Relaxed structures from a DFT study of CH2CHC(CCH)CHC adsorbed on Ru(10-15)

They can include metastable forms and reference structures, such as a clean host or a free molecule. Learned potentials proposed many of the starting structures, and made any amorphous part.

A slab (C7H5Ru80), relaxed in rev-vdW-DF2 with the first 40 atoms held:
92
Lattice="12.5651 0 0 -1.1695 10.7792 0 0 0 22.5" pbc="T T F"
Ru 6.883 0.747 6
Ru 6.591 3.442 6
Ru 6.299 6.136 6
Ru 6.006 8.831 6
Ru 0.308 0.034 6.134
Ru 0.016 2.728 6.134
Ru -0.276 5.423 6.134
Ru -0.569 8.118 6.134
Ru 4.544 1.856 6.804
Ru 4.252 4.551 6.804
Ru 3.96 7.246 6.804
Ru 3.667 9.941 6.804
Ru 10.535 1.143 6.937
Ru 10.242 3.838 6.937
Ru 9.95 6.533 6.937
Ru 9.657 9.227 6.937
Ru 2.498 0.271 7.607
Ru 2.205 2.966 7.607
Ru 1.913 5.661 7.607
Ru 1.621 8.355 7.607
Ru 8.196 2.252 7.741
Ru 7.903 4.947 7.741
Ru 7.611 7.642 7.741
Ru 7.318 10.337 7.741
Ru 0.159 1.381 8.411
Ru -0.134 4.075 8.411
Ru -0.426 6.77 8.411
Ru -0.718 9.465 8.411
Ru 6.149 0.667 8.544
Ru 5.857 3.362 8.544
Ru 5.564 6.057 8.544
Ru 5.272 8.752 8.544
Ru 10.385 2.49 9.214
Ru 10.092 5.185 9.214
Ru 9.8 7.88 9.214
Ru 9.508 10.574 9.214
Ru 3.81 1.777 9.348
Ru 3.518 4.471 9.348
Ru 3.225 7.166 9.348
Ru 2.933 9.861 9.348
Ru 8.347 0.904 10.017
Ru 8.052 3.603 10.012
Ru 7.769 6.3 10.006
Ru 7.467 8.989 9.99
Ru 1.772 0.198 10.105
Ru 1.472 2.888 10.099
Ru 1.186 5.583 10.118
Ru 0.897 8.261 10.097
Ru 5.998 2.025 10.813
Ru 5.706 4.706 10.8
Ru 5.419 7.406 10.791
Ru 5.108 10.098 10.806
Ru 11.951 1.304 10.918
Ru 11.668 3.997 10.929
Ru 11.377 6.697 10.925
Ru 11.072 9.388 10.944
Ru 3.058 8.494 11.629
Ru 3.954 0.424 11.652
Ru 9.626 2.408 11.741
Ru 3.639 3.141 11.721
Ru 9.338 5.111 11.741
Ru 3.34 5.818 11.658
Ru 9.059 7.8 11.742
Ru 8.736 10.483 11.744
Ru 1.238 4.257 12.324
Ru 1.012 6.898 12.31
Ru 0.733 9.568 12.311
Ru 1.571 1.592 12.371
Ru 7.603 0.835 12.457
Ru 7.282 3.527 12.477
Ru 6.966 6.21 12.467
Ru 6.661 8.912 12.475
Ru 12.131 0.018 13.142
Ru 11.862 2.652 13.081
Ru 11.578 5.379 13.076
Ru 4.753 7.327 13.225
Ru 11.288 8.021 13.164
Ru 5.307 1.936 13.305
Ru 5.085 4.691 13.257
Ru 4.514 9.995 13.336
C 3.242 0.949 13.574
C 3.168 2.395 13.676
C -0.317 9.624 14.09
C 2.085 10.601 14.536
H 2.875 2.918 14.594
C 1.026 9.608 14.587
C 5.631 0.437 15.112
H 1.319 8.7 15.131
H 5.466 1.574 15.216
C 3.306 10.342 15.223
H 6.489 0.204 15.75
H 3.332 9.5 15.921

A slab (C7H5Ru80), relaxed in rev-vdW-DF2 with the first 40 atoms held:
92
Lattice="12.5651 0 0 -1.1695 10.7792 0 0 0 22.5" pbc="T T F"
Ru 6.883 0.747 6
Ru 6.591 3.442 6
Ru 6.299 6.136 6
Ru 6.006 8.831 6
Ru 0.308 0.034 6.134
Ru 0.016 2.728 6.134
Ru -0.276 5.423 6.134
Ru -0.569 8.118 6.134
Ru 4.544 1.856 6.804
Ru 4.252 4.551 6.804
Ru 3.96 7.246 6.804
Ru 3.667 9.941 6.804
Ru 10.535 1.143 6.937
Ru 10.242 3.838 6.937
Ru 9.95 6.533 6.937
Ru 9.657 9.227 6.937
Ru 2.498 0.271 7.607
Ru 2.205 2.966 7.607
Ru 1.913 5.661 7.607
Ru 1.621 8.355 7.607
Ru 8.196 2.252 7.741
Ru 7.903 4.947 7.741
Ru 7.611 7.642 7.741
Ru 7.318 10.337 7.741
Ru 0.159 1.381 8.411
Ru -0.134 4.075 8.411
Ru -0.426 6.77 8.411
Ru -0.718 9.465 8.411
Ru 6.149 0.667 8.544
Ru 5.857 3.362 8.544
Ru 5.564 6.057 8.544
Ru 5.272 8.752 8.544
Ru 10.385 2.49 9.214
Ru 10.092 5.185 9.214
Ru 9.8 7.88 9.214
Ru 9.508 10.574 9.214
Ru 3.81 1.777 9.348
Ru 3.518 4.471 9.348
Ru 3.225 7.166 9.348
Ru 2.933 9.861 9.348
Ru 8.348 0.905 10.019
Ru 8.053 3.601 10.014
Ru 7.74 6.293 10
Ru 7.441 8.998 10.005
Ru 1.766 0.192 10.114
Ru 1.477 2.889 10.112
Ru 1.184 5.585 10.117
Ru 0.887 8.281 10.113
Ru 5.983 2.012 10.782
Ru 5.723 4.708 10.799
Ru 5.402 7.384 10.796
Ru 5.125 10.105 10.799
Ru 11.668 4.008 10.949
Ru 11.106 9.376 10.95
Ru 11.977 1.295 10.962
Ru 11.401 6.697 10.951
Ru 3.934 0.434 11.627
Ru 3.647 3.114 11.643
Ru 3.341 5.812 11.639
Ru 3.049 8.5 11.632
Ru 9.64 2.442 11.729
Ru 9.041 7.84 11.701
Ru 9.355 5.08 11.782
Ru 8.794 10.548 11.801
Ru 1.598 1.541 12.328
Ru 1.282 4.234 12.328
Ru 1.026 6.93 12.323
Ru 0.732 9.626 12.339
Ru 7.571 0.801 12.537
Ru 7.243 3.46 12.477
Ru 6.932 6.195 12.591
Ru 6.599 8.878 12.591
Ru 11.913 2.688 13.096
Ru 11.663 5.345 13.108
Ru 12.349 0.014 13.164
Ru 5.308 1.927 13.226
Ru 5.016 4.618 13.233
C 8.867 6.426 13.208
Ru 4.694 7.313 13.242
Ru 11.292 8.03 13.171
Ru 4.364 10.015 13.235
C 8.49 9.194 13.48
C 7.705 10.358 13.726
C 9.588 7.07 14.299
C 9.481 8.532 14.363
H 8.861 0.029 14.728
C 10.465 9.31 15.069
H 10.712 0.514 15.248
H 9.898 6.517 15.197
C 10.489 10.753 15.182
H 11.193 8.748 15.671
H 12.421 0.367 15.862

A slab (C7H5Ru80), relaxed in rev-vdW-DF2 with the first 40 atoms held:
92
Lattice="12.5651 0 0 -1.1695 10.7792 0 0 0 22.5" pbc="T T F"
Ru 6.883 0.747 6
Ru 6.591 3.442 6
Ru 6.299 6.136 6
Ru 6.006 8.831 6
Ru 0.308 0.034 6.134
Ru 0.016 2.728 6.134
Ru -0.276 5.423 6.134
Ru -0.569 8.118 6.134
Ru 4.544 1.856 6.804
Ru 4.252 4.551 6.804
Ru 3.96 7.246 6.804
Ru 3.667 9.941 6.804
Ru 10.535 1.143 6.937
Ru 10.242 3.838 6.937
Ru 9.95 6.533 6.937
Ru 9.657 9.227 6.937
Ru 2.498 0.271 7.607
Ru 2.205 2.966 7.607
Ru 1.913 5.661 7.607
Ru 1.621 8.355 7.607
Ru 8.196 2.252 7.741
Ru 7.903 4.947 7.741
Ru 7.611 7.642 7.741
Ru 7.318 10.337 7.741
Ru 0.159 1.381 8.411
Ru -0.134 4.075 8.411
Ru -0.426 6.77 8.411
Ru -0.718 9.465 8.411
Ru 6.149 0.667 8.544
Ru 5.857 3.362 8.544
Ru 5.564 6.057 8.544
Ru 5.272 8.752 8.544
Ru 10.385 2.49 9.214
Ru 10.092 5.185 9.214
Ru 9.8 7.88 9.214
Ru 9.508 10.574 9.214
Ru 3.81 1.777 9.348
Ru 3.518 4.471 9.348
Ru 3.225 7.166 9.348
Ru 2.933 9.861 9.348
Ru 8.325 0.889 9.992
Ru 8.04 3.618 10.012
Ru 7.774 6.288 10.022
Ru 7.459 8.976 9.998
Ru 1.766 0.189 10.128
Ru 1.481 2.887 10.135
Ru 1.18 5.582 10.125
Ru 0.889 8.278 10.111
Ru 5.986 2.009 10.803
Ru 5.705 4.714 10.8
Ru 5.42 7.397 10.807
Ru 5.115 10.088 10.788
Ru 11.985 1.328 10.944
Ru 11.691 3.997 10.95
Ru 11.4 6.704 10.947
Ru 11.102 9.399 10.944
Ru 3.91 0.434 11.639
Ru 3.632 3.107 11.644
Ru 3.055 8.515 11.649
Ru 9.648 2.407 11.664
Ru 3.337 5.808 11.658
Ru 9.041 7.818 11.74
Ru 8.766 10.474 11.728
Ru 9.32 5.13 11.831
Ru 1.583 1.523 12.346
Ru 1.03 6.965 12.339
Ru 0.727 9.601 12.336
Ru 1.312 4.222 12.354
Ru 7.577 0.786 12.486
Ru 6.958 6.228 12.481
Ru 6.665 8.871 12.473
Ru 7.236 3.485 12.551
Ru 11.679 5.367 13.062
Ru 11.324 8.093 13.089
Ru 10.953 10.757 13.113
Ru 11.69 2.647 13.154
Ru 4.978 4.665 13.23
Ru 4.72 7.333 13.232
Ru 4.429 9.999 13.223
Ru 5.292 1.929 13.288
C 10.285 0.988 13.353
C 9.773 3.483 13.717
C 9.901 4.877 13.91
C 9.037 1.183 14.123
C 8.703 2.612 14.252
H 9.417 5.403 14.745
C 7.479 3.13 14.785
H 8.792 0.499 14.947
C 6.349 2.255 15.147
H 7.498 4.154 15.173
H 6.636 1.256 15.509
H 5.628 2.727 15.832

A slab (C7H5Ru80), relaxed in rev-vdW-DF2 with the first 40 atoms held:
92
Lattice="12.5651 0 0 -1.1695 10.7792 0 0 0 22.5" pbc="T T F"
Ru 6.883 0.747 6
Ru 6.591 3.442 6
Ru 6.299 6.136 6
Ru 6.006 8.831 6
Ru 0.308 0.034 6.134
Ru 0.016 2.728 6.134
Ru -0.276 5.423 6.134
Ru -0.569 8.118 6.134
Ru 4.544 1.856 6.804
Ru 4.252 4.551 6.804
Ru 3.96 7.246 6.804
Ru 3.667 9.941 6.804
Ru 10.535 1.143 6.937
Ru 10.242 3.838 6.937
Ru 9.95 6.533 6.937
Ru 9.657 9.227 6.937
Ru 2.498 0.271 7.607
Ru 2.205 2.966 7.607
Ru 1.913 5.661 7.607
Ru 1.621 8.355 7.607
Ru 8.196 2.252 7.741
Ru 7.903 4.947 7.741
Ru 7.611 7.642 7.741
Ru 7.318 10.337 7.741
Ru 0.159 1.381 8.411
Ru -0.134 4.075 8.411
Ru -0.426 6.77 8.411
Ru -0.718 9.465 8.411
Ru 6.149 0.667 8.544
Ru 5.857 3.362 8.544
Ru 5.564 6.057 8.544
Ru 5.272 8.752 8.544
Ru 10.385 2.49 9.214
Ru 10.092 5.185 9.214
Ru 9.8 7.88 9.214
Ru 9.508 10.574 9.214
Ru 3.81 1.777 9.348
Ru 3.518 4.471 9.348
Ru 3.225 7.166 9.348
Ru 2.933 9.861 9.348
Ru 8.329 0.897 9.995
Ru 8.032 3.604 9.993
Ru 7.771 6.286 10.018
Ru 7.459 8.977 9.999
Ru 1.765 0.193 10.129
Ru 1.477 2.886 10.127
Ru 1.179 5.59 10.117
Ru 0.892 8.283 10.114
Ru 6.001 2.018 10.796
Ru 5.703 4.706 10.802
Ru 5.423 7.401 10.802
Ru 5.115 10.088 10.796
Ru 11.987 1.323 10.929
Ru 11.694 3.999 10.944
Ru 11.389 6.691 10.947
Ru 11.099 9.398 10.951
Ru 3.91 0.438 11.644
Ru 3.624 3.121 11.631
Ru 9.673 2.386 11.723
Ru 3.338 5.809 11.652
Ru 9.037 7.799 11.742
Ru 3.05 8.526 11.651
Ru 8.763 10.469 11.728
Ru 9.337 5.115 11.778
Ru 1.304 4.234 12.328
Ru 1.045 6.982 12.326
Ru 0.711 9.609 12.338
Ru 1.567 1.538 12.35
Ru 7.57 0.786 12.493
Ru 6.959 6.225 12.478
Ru 6.663 8.87 12.473
Ru 7.239 3.518 12.611
Ru 12.093 -0.001 13.11
Ru 11.659 5.353 13.094
Ru 11.324 8.061 13.082
Ru 11.821 2.663 13.16
Ru 4.973 4.678 13.233
Ru 4.718 7.333 13.226
Ru 4.415 9.997 13.227
C 10.207 1.004 13.335
Ru 5.248 1.919 13.267
C 9.3 3.491 13.487
C 10.423 4.133 14.102
C 9.003 1.149 14.183
C 8.467 2.509 14.245
C 7.246 2.958 14.86
H 8.816 0.462 15.018
C 6.171 2.029 15.207
H 10.413 4.234 15.204
H 7.24 3.971 15.275
H 6.5 1.019 15.492
H 5.425 2.428 15.907

A slab (C7H5Ru80), relaxed in rev-vdW-DF2 with the first 40 atoms held:
92
Lattice="12.5651 0 0 -1.1695 10.7792 0 0 0 22.5" pbc="T T F"
Ru 6.883 0.747 6
Ru 6.591 3.442 6
Ru 6.299 6.136 6
Ru 6.006 8.831 6
Ru 0.308 0.034 6.134
Ru 0.016 2.728 6.134
Ru -0.276 5.423 6.134
Ru -0.569 8.118 6.134
Ru 4.544 1.856 6.804
Ru 4.252 4.551 6.804
Ru 3.96 7.246 6.804
Ru 3.667 9.941 6.804
Ru 10.535 1.143 6.937
Ru 10.242 3.838 6.937
Ru 9.95 6.533 6.937
Ru 9.657 9.227 6.937
Ru 2.498 0.271 7.607
Ru 2.205 2.966 7.607
Ru 1.913 5.661 7.607
Ru 1.621 8.355 7.607
Ru 8.196 2.252 7.741
Ru 7.903 4.947 7.741
Ru 7.611 7.642 7.741
Ru 7.318 10.337 7.741
Ru 0.159 1.381 8.411
Ru -0.134 4.075 8.411
Ru -0.426 6.77 8.411
Ru -0.718 9.465 8.411
Ru 6.149 0.667 8.544
Ru 5.857 3.362 8.544
Ru 5.564 6.057 8.544
Ru 5.272 8.752 8.544
Ru 10.385 2.49 9.214
Ru 10.092 5.185 9.214
Ru 9.8 7.88 9.214
Ru 9.508 10.574 9.214
Ru 3.81 1.777 9.348
Ru 3.518 4.471 9.348
Ru 3.225 7.166 9.348
Ru 2.933 9.861 9.348
Ru 8.337 0.901 10.008
Ru 8.039 3.6 10.028
Ru 7.756 6.299 10.012
Ru 7.458 8.994 10
Ru 1.765 0.194 10.122
Ru 1.472 2.89 10.126
Ru 1.181 5.588 10.128
Ru 0.886 8.281 10.116
Ru 5.994 2.024 10.809
Ru 5.694 4.699 10.79
Ru 5.408 7.412 10.803
Ru 5.125 10.096 10.802
Ru 11.965 1.301 10.945
Ru 11.692 3.981 10.932
Ru 11.104 9.376 10.944
Ru 11.405 6.681 10.956
Ru 3.619 3.116 11.639
Ru 3.922 0.421 11.658
Ru 9.353 5.147 11.739
Ru 3.34 5.802 11.654
Ru 9.058 7.831 11.682
Ru 3.039 8.514 11.653
Ru 8.75 10.483 11.724
Ru 9.616 2.365 11.76
Ru 1.546 1.542 12.348
Ru 1.28 4.234 12.343
Ru 1.038 6.952 12.345
Ru 0.683 9.619 12.341
Ru 7.524 0.792 12.482
Ru 7.024 6.279 12.499
Ru 6.664 8.914 12.47
Ru 7.385 3.451 12.628
Ru 11.867 2.649 13.101
Ru 11.609 5.298 13.112
Ru 11.005 10.741 13.09
Ru 5.281 1.895 13.237
Ru 4.683 7.362 13.233
Ru 11.298 8.068 13.153
Ru 4.427 10.019 13.233
Ru 5.042 4.636 13.262
C 9.329 3.109 13.683
C 9.816 4.463 13.762
C 6.886 4.842 14.023
C 9.246 5.63 14.373
H 9.203 2.511 14.598
C 7.811 5.797 14.561
C 10.281 6.593 14.795
H 9.12 8.441 14.81
C 10.116 8.01 14.951
H 7.486 6.547 15.291
H 11.091 6.123 15.377
H 10.719 8.502 15.724
